Computed properties of Y3O4Br (P4/mmm)

Y3O4Br was modelled from La3O4At (P4/mmm; itself a constructed crystal) by replacing La by Lu, then replacing At by Br, then replacing Lu by Y.

Method
HSE06: hybrid DFT (VASP), gave the structure
r2SCAN: meta-GGA DFT (VASP), relaxed for itself
MACE-MPA-0: machine-learned potential, relaxed for itself

Computing times, on virtual CPUs of a shared Intel Xeon server
Method | k-points | One run
HSE06 (VASP) | 3×3×2 | not given
r2SCAN (VASP) | 6×6×3 | not given
rSCAN (GPAW) | 6×6×3 | 10 min on 2 CPUs
mTASK (VASP) | 6×6×3 | not given
PBE0-1/3 (VASP) | 4×4×2 | not given
HSE06+BSE (VASP) | 8×8×3 | not given
MACE-MPA-0 | n/a | under 1 s on 1 CPU
One run is the wall time to compute the 8-atom cell from scratch, at fixed geometry with those k-points, plus any analysis of its bands, orbitals and charges, which differs between methods. Semilocal runs correct the energies, forces and stresses of HSE06 (VASP) for a coarse k-mesh, and a single run's time leaves them out. The time of a method with +BSE in its name includes its semilocal bands and screening, but not the run whose gap it borrows.

A machine-learned potential finds that this structure, once disturbed, distorts and gains at least 28 meV per atom. The formation energy's elemental references include the Br2 molecule. The HSE06 k-mesh is coarse, which can put its gap about 0.1 eV off.

Structure
The crystal is tetragonal (P4/mmm). Its primitive cell in POSCAR format:
Y3O4Br
1.0
3.9012 0 0
0 3.9012 0
0 0 9.0739
O Y Br
4 3 1
Direct
0 0.5 0.1515
0 0.5 0.8485
0.5 0 0.1515
0.5 0 0.8485
0 0 0
0.5 0.5 0.2501
0.5 0.5 0.7499
0 0 0.5

Properties
Property | HSE06 | r2SCAN | MACE-MPA-0
Band gap (eV) | 3.04 | 2.15 | n/a
Formation energy (eV/atom) | −3.426 | −3.570 | −3.339
Volume per atom (Å³) | 17.26 | 17.22 | 17.62
Harmonic-mean electron mass (m_e) | n/a | 0.447 | n/a
Harmonic-mean hole mass (m_e) | n/a | 1.16 | n/a
Highest TO phonon at Γ (cm⁻¹) | n/a | n/a | 546

In HSE06 the gap is indirect; the conduction edge is mainly Y d, Y s and Br s. mTASK in the program VASP disagrees on the harmonic-mean electron mass, giving 1.020 m_e. PBE0-1/3 typically makes a semiconductor's gap 1.1 eV too wide. The hybrid PBE0-1/3 in the program VASP disagrees on the band gap, giving 4.41 eV. Excitons were added by the Bethe-Salpeter equation (HSE06+BSE, in VASP), on r2SCAN bands moved rigidly to the gap of HSE06. The equation's k-mesh and limited bands can put its refractive index 5% off, or 10% near the absorption edge. HSE06's gap is often 1 to 3 eV too narrow in a wide-gap crystal, and about 1 eV in a thin film, which puts the excitons too low by as much, and an index up to 15% too high. In HSE06+BSE, the mean refractive index at 589 nm is 2.09.

Stability
At 0 K, HSE06 finds it unstable against strain.